Relaxed surfaces of In3AlO6 (Pna21)

Miller indices refer to the conventional cell with roughly a = 5.4 Å, b = 9.3 Å, c = 9.9 Å. A slab's termination, or an adsorbate's site, needn't be the most stable one. Unless it was free, the lattice is the bulk crystal's, which may come from another functional.

A (011) slab (8 Al, 24 In and 48 O atoms), relaxed in r2SCAN with the first 30 atoms held:
80
Lattice="5.4425 0 0 0 13.5438 0 0 0 27.4243" pbc="T T F"
O 0.764 3.475 11.254
O 1.957 10.247 11.254
O 0.184 0.422 11.684
In 4.528 2.371 11.725
O 2.537 7.193 11.684
In 3.635 9.143 11.725
Al 1.878 0.207 12.233
O 3.538 4.515 12.212
Al 0.844 6.979 12.233
O 4.625 11.287 12.212
O 2.744 1.686 12.827
O 5.42 8.458 12.827
In 1.707 3.719 13.027
In 1.015 10.491 13.027
O 0.817 5.717 13.498
O 1.904 12.489 13.498
O 5.237 2.902 13.926
O 2.927 9.674 13.926
In 4.428 4.849 14.237
In 3.736 11.621 14.237
O 3.486 6.602 14.601
O 4.678 13.374 14.601
In 3.674 1.606 14.854
In 4.489 8.378 14.854
O 2.516 3.897 14.991
O 0.205 10.669 14.991
O 1.846 1.105 15.652
In 1.807 6.057 15.671
O 0.876 7.877 15.652
In 0.914 12.829 15.671
O 3.142 3.371 7.293
O 5.021 10.143 7.293
O 3.427 0.187 7.579
O 4.737 6.959 7.579
In 3.988 5.103 7.753
In 4.176 11.875 7.753
In 4.378 1.929 8.08
In 3.786 8.701 8.08
O 0.459 4.614 8.363
O 2.262 11.386 8.363
O 0.877 1.564 8.569
O 1.844 8.336 8.569
In 0.928 6.559 9.044
In 1.793 13.331 9.044
In 1.757 3.355 9.402
In 0.964 10.127 9.402
O 2.81 5.442 9.541
O 5.353 12.214 9.541
O 3.507 2.339 9.913
O 4.657 9.111 9.913
O 5.267 6.439 10.863
O 2.897 13.211 10.863
Al 3.585 5.873 11.104
Al 4.579 12.645 11.104
In 1.025 2.893 16.347
O 0.006 4.91 16.267
In 1.696 9.665 16.347
O 2.715 11.682 16.267
O 4.658 1.988 16.586
O 3.505 8.76 16.586
O 2.809 5.969 17.642
O 5.355 12.741 17.642
Al 4.494 5.342 17.829
Al 3.67 12.114 17.829
O 2.12 2.882 18.082
O 0.601 9.654 18.082
In 3.858 1.81 18.448
In 4.306 8.582 18.448
O 0.019 6.705 18.508
O 2.702 13.477 18.508
O 4.62 3.877 18.788
O 3.544 10.649 18.788
Al 1.754 6.503 19.087
Al 0.967 13.275 19.087
O 0.205 1.319 19.577
O 2.516 8.091 19.577
In 0.962 3.408 19.689
In 1.76 10.18 19.689
O 1.71 5.185 20.232
O 1.011 11.957 20.232

A (010) slab (8 Al, 24 In and 48 O atoms), relaxed in r2SCAN:
80
Lattice="5.4425 0 0 0 9.8965 0 0 0 32.8758" pbc="T T F"
O 5.064 0.949 6.812
O 2.549 8.479 7.35
In 1.046 9.728 7.645
In 4.047 1.841 8.265
O 2.052 1.546 8.549
O 3.344 6.048 8.677
Al 3.437 7.857 8.69
In 1.599 5.024 8.838
O 5.396 3.718 8.864
O 5.165 8.328 8.946
O 4.759 1.138 10.073
O 2.464 8.467 10.121
In 1.078 2.215 10.338
In 4.362 4.897 10.347
Al 0.773 7.919 10.338
O 2.483 3.835 10.364
O 0.701 6.139 10.381
In 3.67 9.846 11.396
O 1.991 1.065 11.776
O 3.455 6.006 11.802
O 5.395 8.589 11.792
O 0.014 3.601 11.866
In 1.796 4.851 12.275
O 4.635 1.162 13.221
In 4.457 7.131 13.188
In 1.036 0.043 13.271
Al 4.612 2.947 13.312
O 0.85 6.233 13.436
O 2.91 8.721 13.409
O 2.918 3.468 13.592
O 0.195 3.486 14.693
O 3.578 6.221 14.83
O 0.207 8.735 14.849
In 3.746 0.03 14.949
O 1.908 1.164 14.994
Al 1.882 2.946 14.965
In 1.753 7.151 15.057
In 4.526 4.888 16.058
O 4.682 1.074 16.41
O 2.744 3.632 16.398
O 0.761 6.022 16.466
O 2.699 8.581 16.478
In 0.916 9.836 16.818
In 3.69 2.203 17.819
In 1.696 4.978 17.927
O 3.535 6.112 17.881
Al 3.56 7.895 17.911
O 1.864 1.273 18.046
O 5.235 3.786 18.027
O 5.247 8.435 18.183
O 2.524 8.417 19.284
O 4.592 1.284 19.44
O 2.533 3.773 19.467
In 4.406 4.992 19.605
Al 0.831 7.895 19.564
In 0.985 2.183 19.688
O 0.808 6.11 19.654
In 3.646 9.799 20.6
O 5.428 8.549 21.01
O 1.988 1.058 21.074
O 0.047 3.64 21.083
O 3.452 6.013 21.099
In 1.772 4.898 21.48
O 4.741 1.19 22.495
Al 4.67 2.97 22.538
In 4.365 7.163 22.538
O 2.96 8.783 22.512
In 1.081 9.845 22.529
O 2.979 3.518 22.755
O 0.684 6.086 22.803
O 0.278 3.38 23.93
In 3.843 0.075 24.038
O 0.046 8.666 24.012
O 2.098 1.1 24.198
Al 2.006 2.909 24.185
O 3.39 6.494 24.327
In 1.396 6.789 24.611
In 4.396 4.78 25.231
O 2.894 3.53 25.526
O 0.378 5.897 26.063

A (100) slab (8 Al, 24 In and 48 O atoms), relaxed in r2SCAN:
80
Lattice="9.2464 0 0 0 9.8965 0 0 0 25.1791" pbc="T T F"
O 4.371 6.757 7.002
O 7.907 1.234 7.449
O 0.262 3.627 7.695
O 7.057 5.449 8.012
In 3.274 7.907 8.132
O 5.616 2.551 8.198
O 3.391 4.038 8.192
In 0.086 0.12 8.32
In 6.194 0.468 8.252
In 7.64 3.371 8.401
In 5.008 5.402 8.383
O 1.445 8.59 8.636
In 1.484 4.751 8.745
O 4.511 9.395 8.785
O 7.706 8.63 8.981
Al 7.524 6.791 9.123
Al 4.15 2.812 9.176
O 2.724 6.295 9.625
O 9.069 6.253 9.871
O 3.1 1.631 9.99
O 0.186 1.09 10.145
O 6.029 6.632 10.071
O 6.203 1.046 10.335
O 7.648 3.664 10.521
O 4.722 3.856 10.522
O 1.469 3.764 10.691
In 1.299 7.645 10.676
Al 1.543 1.968 10.849
In 4.332 0.018 10.873
In 7.778 9.781 11.038
In 3.189 4.983 11.416
In 8.858 4.946 11.611
O 2.956 8.58 11.597
In 6.19 2.761 11.679
Al 6.003 6.96 11.781
O 5.991 8.729 11.934
O 9.243 8.675 11.908
O 1.551 6.097 12.315
O 1.808 1.403 12.534
O 4.56 6.265 12.548
O 4.686 1.316 12.631
O 7.438 6.351 12.645
O 7.695 1.149 12.864
O 3.256 3.781 13.245
O 0.004 3.726 13.272
Al 3.243 2.012 13.398
In 3.056 7.71 13.5
O 6.291 3.631 13.582
In 0.389 9.895 13.568
In 6.058 0.035 13.763
In 1.468 4.832 14.141
In 4.914 4.967 14.306
Al 7.703 6.916 14.331
In 7.947 2.697 14.503
O 7.777 8.712 14.488
O 1.599 8.612 14.659
O 4.525 8.805 14.657
O 3.043 5.994 14.844
O 9.06 6.038 15.034
O 3.217 1.684 15.108
O 6.146 6.58 15.189
O 0.177 1.305 15.308
O 6.523 1.347 15.554
Al 5.096 7.76 16.003
Al 1.722 1.843 16.056
O 1.54 3.682 16.198
O 4.736 4.447 16.395
In 7.763 9.7 16.434
O 7.801 3.641 16.543
In 4.239 0.454 16.796
In 1.607 8.319 16.778
In 9.161 5.069 16.859
In 3.052 5.416 16.927
In 5.972 2.959 17.047
O 3.63 7.499 16.981
O 5.855 8.987 16.987
O 2.189 0.501 17.167
O 8.984 8.575 17.484
O 1.34 6.182 17.73
O 4.876 1.809 18.177

A (120) slab (12 Al, 36 In and 72 O atoms), relaxed in r2SCAN:
120
Lattice="9.8965 0 0 0 14.2821 0 0 0 27.1029" pbc="T T F"
O 8.227 0.263 6.789
O 9.073 3.816 7.481
In 8.582 1.96 7.722
In 7.588 13.161 8.094
O 8.829 6.531 8.449
O 6.352 8.276 8.541
O 6.603 11.377 8.493
Al 7.194 6.813 8.775
O 8.846 9.641 8.949
O 5.908 13.993 8.915
Al 7.075 9.796 9.046
In 0.108 4.636 9.117
O 9.334 12.807 9.21
O 6.036 2.934 9.541
O 1.507 3.206 9.59
In 0.031 7.903 9.622
O 8.616 1.387 9.763
O 3.654 10.817 9.841
In 4.976 12.312 9.769
In 4.995 1.202 10.027
O 6.163 6.122 10.018
O 1.265 6.268 10.039
In 9.827 11.061 10.137
O 3.653 13.966 10.318
In 4.89 4.354 10.501
O 8.543 4.483 10.608
In 9.87 14.271 10.574
O 6.458 9.707 10.747
O 1.063 9.411 10.81
In 5.295 7.916 10.854
In 7.679 2.694 11.135
Al 1.959 2.812 11.199
O 3.766 2.659 11.257
O 8.648 7.673 11.263
O 1.117 12.501 11.414
O 3.77 5.857 11.471
Al 1.967 5.898 11.62
In 2.796 10.456 11.646
O 6.394 12.436 11.573
O 1.298 1.176 11.766
In 7.721 5.89 11.828
O 6.285 1.123 11.865
Al 6.943 10.811 12.021
O 8.718 10.771 12.01
O 3.938 8.769 12.116
In 2.774 13.799 12.149
O 1.499 4.26 12.198
O 6.12 4.132 12.267
O 8.706 13.87 12.417
Al 6.91 13.852 12.489
In 9.854 8.692 12.671
O 6.116 7.091 12.821
O 3.635 12.009 12.807
O 8.836 2.628 12.908
O 1.471 7.047 12.913
In 0.037 12.057 13.205
In 5.034 2.329 13.269
O 3.779 0.709 13.499
In 4.849 5.465 13.451
O 1.321 10.273 13.471
O 8.728 5.749 13.604
O 6.27 10.467 13.632
In 9.798 0.992 13.652
In 0.086 4.128 13.834
In 4.986 8.682 13.898
O 3.887 3.83 14.195
O 6.419 13.692 14.189
O 8.584 8.731 14.296
O 1.167 13.648 14.282
In 4.905 12.048 14.432
Al 1.961 6.887 14.614
O 3.758 6.869 14.686
O 1.172 2.325 14.836
O 6.447 2.198 14.905
In 7.722 6.941 14.954
O 8.886 11.971 14.987
Al 1.995 9.929 15.082
O 3.77 9.969 15.093
O 1.337 5.334 15.238
In 2.773 0.567 15.275
O 6.246 5.282 15.337
Al 6.915 0.559 15.483
O 1.446 8.304 15.53
In 7.744 10.283 15.457
O 8.718 0.601 15.632
O 6.065 8.239 15.689
O 8.714 3.798 15.846
O 3.7 13.066 15.84
Al 6.908 3.645 15.904
In 2.731 3.764 15.968
In 0.347 12.823 16.249
O 6.011 11.329 16.293
O 1.51 11.032 16.356
O 3.595 1.975 16.495
In 4.922 6.468 16.529
In 9.838 2.104 16.602
O 8.601 6.774 16.785
In 4.879 9.679 16.966
O 6.213 0.19 17.063
O 1.215 0.335 17.085
In 0.047 5.256 17.076
O 3.668 5.07 17.34
In 0.028 8.428 17.334
O 8.603 9.923 17.262
O 6.455 3.252 17.513
In 4.98 12.837 17.481
O 1.088 3.524 17.562
O 4.385 7.933 17.893
In 5.056 1.821 17.986
Al 2.127 10.944 18.057
O 0.959 6.747 18.188
O 3.898 11.099 18.153
Al 2.246 13.927 18.327
O 1.655 9.363 18.61
O 1.404 12.463 18.562
O 3.88 14.209 18.654
In 2.64 7.578 19.009
In 3.633 4.498 19.381
O 4.124 2.642 19.622
O 3.279 6.195 20.313
